Relaxed crystal structures

BiCd3O6 (R-3), relaxed in r2SCAN:
{"group": "R-3", "cell": {"a": 9.364, "c": 11.31}, "sites": [["Bi", "3a", 0, 0, 0], ["Bi", "3b", 0, 0, 0.5], ["Cd", "18f", 0.0409, 0.265, 0.2109], ["O", "18f", 0.0292, 0.1862, 0.8819], ["O", "18f", 0.0288, 0.2064, 0.4042]]}

CoSc7Br12 (R-3), relaxed in r2SCAN:
{"group": "R-3", "cell": {"a": 13.911, "c": 9.669}, "sites": [["Co", "3a", 0, 0, 0], ["Sc", "3b", 0, 0, 0.5], ["Sc", "18f", 0.0436, 0.1596, 0.861], ["Br", "18f", 0.0217, 0.5869, 0.6576], ["Br", "18f", 0.0493, 0.1732, 0.3371]]}

Tb7CoI12 (R-3), relaxed in r2SCAN:
{"group": "R-3", "cell": {"a": 15.545, "c": 10.889}, "sites": [["Tb", "3a", 0, 0, 0], ["Tb", "18f", 0.0419, 0.1548, 0.3653], ["Co", "3b", 0, 0, 0.5], ["I", "18f", 0.0183, 0.5871, 0.1581], ["I", "18f", 0.0496, 0.1779, 0.8372]]}

CsEr6CI12 (R-3), relaxed in r2SCAN:
{"group": "R-3", "cell": {"a": 11.166, "c": 20.551}, "sites": [["Cs", "3a", 0, 0, 0], ["Er", "18f", 0.0397, 0.1984, 0.4305], ["C", "3b", 0, 0, 0.5], ["I", "18f", 0.0448, 0.2382, 0.6694], ["I", "18f", 0.0533, 0.2415, 0.1646]]}
